Relaxed structures: Al0.1875Ga0.8125Sb/InAs0.9375Sb0.0625 on GaSb(110)

Each layer is strained to the substrate's lattice, and an alloy is one quasirandom cell.

A superlattice of the two layers (Al6As30Ga26In32Sb34), relaxed in r2SCAN:
128
Lattice="8.6394 0 0 0 12.218 0 0 0 34.638" pbc="T T T"
Al 0.002 0.125 1.007
Ga 4.319 0.103 1.033
Al 0.007 6.212 1.037
Al 4.312 6.211 1.036
Sb 6.48 4.682 1.12
Sb 2.162 10.798 1.118
Sb 6.479 10.798 1.149
Sb 2.159 4.683 1.164
Sb 4.324 1.626 3.224
Sb 8.635 1.629 3.223
Sb 4.324 7.756 3.224
Sb 8.635 7.758 3.224
Ga 2.16 3.143 3.302
Ga 6.479 3.162 3.282
Ga 2.161 9.28 3.285
Ga 6.477 9.291 3.313
Ga 4.32 0.111 5.4
Ga 8.638 0.114 5.395
Sb 2.162 4.694 5.439
Sb 6.477 4.696 5.434
Ga 0 6.224 5.389
Ga 4.319 6.225 5.386
Sb 2.159 10.808 5.438
Sb 6.479 10.809 5.461
Sb 0.001 1.641 7.558
Sb 4.318 1.632 7.57
Ga 2.163 3.164 7.598
Ga 6.476 3.163 7.593
Sb 0.001 7.747 7.56
Sb 4.318 7.743 7.558
Ga 2.163 9.276 7.594
Ga 6.476 9.271 7.605
Al 0 0.112 9.738
Ga 4.319 0.105 9.739
Al 0 6.215 9.738
Al 4.319 6.214 9.738
Sb 2.16 4.674 9.772
Sb 6.479 4.673 9.772
Sb 2.167 10.789 9.771
Sb 6.473 10.79 9.771
Sb 0.001 1.642 11.916
Sb 4.319 1.632 11.905
Sb 4.319 7.746 11.915
Sb 0.001 7.752 11.911
Ga 6.476 9.274 11.944
Ga 2.163 3.164 11.951
Ga 6.476 3.163 11.955
Ga 2.164 9.278 11.954
Ga 0 0.116 14.069
Ga 4.319 0.113 14.062
Sb 2.161 4.693 14.116
Sb 6.479 4.695 14.123
Ga 0.001 6.225 14.067
Ga 4.319 6.224 14.073
Sb 2.159 10.805 14.123
Sb 6.48 10.809 14.097
Sb 4.324 1.63 16.22
Sb 8.635 1.63 16.225
Sb 4.323 7.755 16.22
Sb 8.636 7.753 16.217
Ga 2.16 3.145 16.279
Ga 6.479 3.161 16.299
Ga 2.159 9.274 16.299
Ga 6.48 9.285 16.262
As 2.16 4.476 18.338
As 6.48 10.585 18.34
As 6.48 4.473 18.379
In 0.006 5.993 18.414
In 4.314 5.993 18.415
As 2.16 10.585 18.383
In 0.002 12.114 18.448
In 4.318 12.115 18.445
In 6.48 8.953 20.415
In 6.48 2.945 20.55
In 2.16 2.983 20.515
In 2.16 9.048 20.542
As 0.019 1.449 20.58
As 4.301 1.449 20.579
As 0.023 7.487 20.576
As 4.297 7.487 20.576
As 2.16 4.47 22.71
As 6.48 4.468 22.718
As 2.16 10.574 22.714
Sb 6.48 10.57 22.677
In 4.321 5.993 22.755
In 8.639 5.993 22.755
In 0.087 12.187 22.754
In 4.233 12.187 22.754
As 0.013 1.441 24.932
As 4.307 1.44 24.932
In 6.479 2.947 24.882
In 2.16 2.968 24.89
As 0.018 7.5 24.925
As 4.302 7.5 24.924
In 2.16 9.056 24.884
In 6.48 8.981 24.951
As 2.16 4.469 27.046
As 6.48 4.469 27.047
As 2.16 10.579 27.046
As 6.48 10.579 27.042
In 0.012 5.976 27.075
In 4.308 5.976 27.074
In 0.004 12.106 27.076
In 4.316 12.106 27.078
In 6.48 8.976 29.124
As 0.013 1.438 29.224
As 4.307 1.437 29.228
In 6.479 2.946 29.205
In 2.16 2.964 29.195
As 0.018 7.496 29.229
As 4.302 7.497 29.226
In 2.16 9.052 29.2
As 2.161 4.47 31.368
As 6.479 4.469 31.363
In 0 5.992 31.411
In 4.32 5.991 31.405
As 2.16 10.577 31.362
Sb 6.478 10.57 31.39
In 0.086 12.184 31.412
In 4.233 12.187 31.422
In 6.475 2.961 33.527
In 2.163 9.074 33.531
As 0.019 1.463 33.59
As 4.301 1.453 33.608
In 2.165 3.002 33.56
As 0.026 7.502 33.597
As 4.294 7.497 33.594
In 6.477 8.973 33.654
